Relaxed surfaces of Ti3O5 (Cmcm)

Miller indices refer to the conventional cell with roughly a = 3.8 Å, b = 9.8 Å, c = 10.0 Å. A slab's termination, or an adsorbate's site, needn't be the most stable one. Unless it was free, the lattice is the bulk crystal's, which may come from another functional.

A (001) slab (20 O and 12 Ti atoms, net moment 2 μB), relaxed in r2SCAN:
32
Lattice="3.7568 0 0 0 9.8194 0 0 0 24.7083" pbc="T T F"
O 1.878 7.36 7.436
Ti 0 7.79 7.79
O 0 9.481 8.528
O 1.878 4.451 8.683
Ti 1.878 6.188 9.154
O 1.878 1.768 9.33
O 0 6.605 9.396
Ti 0 1.287 9.512
Ti 1.878 3.602 10.343
Ti 0 8.519 10.364
O 1.878 8.038 10.469
O 0 3.107 10.622
O 1.878 5.379 11.003
O 0 0.463 11.191
Ti 1.878 6.834 12.257
O 0 7.498 12.32
O 1.878 2.588 12.388
Ti 0 1.924 12.452
O 1.878 5.372 13.517
O 0 0.469 13.705
O 1.878 8.017 14.086
O 0 3.129 14.239
Ti 1.878 3.609 14.345
Ti 0 8.512 14.366
Ti 1.878 6.197 15.196
O 1.878 1.695 15.312
O 0 6.678 15.378
Ti 0 1.278 15.554
O 0 9.361 16.025
O 1.878 4.571 16.18
Ti 1.878 2.881 16.918
O 0 2.451 17.273

A (001) slab with CO added as an adsorbate (1 C, 41 O and 24 Ti atoms, net moment 4 μB), relaxed in r2SCAN with the first 36 atoms held:
66
Lattice="7.5135 0 0 0 9.8194 0 0 0 24.7083" pbc="T T F"
O 1.878 7.36 6.186
O 5.635 7.36 6.186
Ti 0 7.79 6.54
Ti 3.757 7.79 6.54
O 0 9.481 7.279
O 3.757 9.481 7.279
O 1.878 4.451 7.433
O 5.635 4.451 7.433
Ti 1.878 6.188 7.904
Ti 5.635 6.188 7.904
O 1.878 1.768 8.08
O 5.635 1.768 8.08
O 0 6.605 8.147
O 3.757 6.605 8.147
Ti 0 1.287 8.262
Ti 3.757 1.287 8.262
Ti 1.878 3.602 9.092
Ti 5.635 3.602 9.092
Ti 0 8.519 9.114
Ti 3.757 8.519 9.114
O 1.878 8.038 9.219
O 5.635 8.038 9.219
O 0 3.108 9.372
O 3.757 3.108 9.372
O 1.878 5.379 9.753
O 5.635 5.379 9.753
O 0 0.463 9.942
O 3.757 0.463 9.942
Ti 1.878 6.834 11.007
Ti 5.635 6.834 11.007
O 1.878 2.588 11.138
O 5.635 2.588 11.138
O 0 7.498 11.07
O 3.757 7.498 11.07
Ti 0 1.924 11.202
Ti 3.757 1.924 11.202
O 1.878 5.355 12.277
O 5.635 5.366 12.268
O 0.021 0.477 12.486
O 3.736 0.477 12.485
O 1.879 7.988 12.819
O 5.635 8.007 12.825
O 3.76 3.101 12.99
O 7.509 3.1 12.99
Ti 1.878 3.576 13.072
Ti 5.634 3.603 13.102
Ti 0.006 8.47 13.095
Ti 3.751 8.471 13.094
Ti 5.635 6.195 13.944
Ti 1.879 6.169 13.954
O 0.004 6.666 14.12
O 3.753 6.666 14.12
O 5.635 1.689 14.172
Ti 0.033 1.22 14.305
Ti 3.723 1.219 14.305
O 1.878 1.768 14.25
O 0.035 9.323 14.767
O 3.722 9.323 14.767
O 1.879 4.547 14.884
O 5.635 4.592 14.931
Ti 5.635 2.912 15.694
O 3.838 2.383 15.988
O 7.432 2.384 15.988
Ti 1.878 2.991 16.015
C 1.888 3.927 17.84
O 1.9 4.419 18.882

A (001) slab (40 O and 24 Ti atoms, net moment 4.2 μB), relaxed in r2SCAN with the first 36 atoms held:
64
Lattice="7.5135 0 0 0 9.8194 0 0 0 24.7083" pbc="T T F"
O 1.878 7.36 6.186
O 5.635 7.36 6.186
Ti 0 7.79 6.54
Ti 3.757 7.79 6.54
O 0 9.481 7.279
O 3.757 9.481 7.279
O 1.878 4.451 7.433
O 5.635 4.451 7.433
Ti 1.878 6.188 7.904
Ti 5.635 6.188 7.904
O 1.878 1.768 8.08
O 5.635 1.768 8.08
O 0 6.605 8.147
O 3.757 6.605 8.147
Ti 0 1.287 8.262
Ti 3.757 1.287 8.262
Ti 1.878 3.602 9.092
Ti 5.635 3.602 9.092
Ti 0 8.519 9.114
Ti 3.757 8.519 9.114
O 1.878 8.038 9.219
O 5.635 8.038 9.219
O 0 3.108 9.372
O 3.757 3.108 9.372
O 1.878 5.379 9.753
O 5.635 5.379 9.753
O 0 0.463 9.942
O 3.757 0.463 9.942
Ti 1.878 6.834 11.007
Ti 5.635 6.834 11.007
O 1.878 2.588 11.138
O 5.635 2.588 11.138
O 0 7.498 11.07
O 3.757 7.498 11.07
Ti 0 1.924 11.202
Ti 3.757 1.924 11.202
O 1.878 5.369 12.266
O 5.635 5.372 12.262
O 3.761 0.468 12.457
O 7.51 0.468 12.457
O 1.879 8.013 12.836
O 5.635 8.014 12.835
O 3.757 3.127 12.991
O 7.512 3.126 12.992
Ti 1.878 3.608 13.095
Ti 5.634 3.613 13.094
Ti -0.001 8.507 13.114
Ti 3.758 8.508 13.113
Ti 1.879 6.194 13.946
Ti 5.635 6.19 13.947
O 1.878 1.692 14.061
O 5.635 1.696 14.071
O -0.001 6.674 14.126
O 3.758 6.674 14.126
Ti 0.002 1.274 14.305
Ti 3.754 1.273 14.306
O 0.003 9.357 14.774
O 3.754 9.357 14.774
O 1.879 4.565 14.93
O 5.635 4.566 14.936
Ti 1.878 2.876 15.679
Ti 5.635 2.876 15.676
O 3.762 2.425 16.032
O 7.508 2.426 16.031
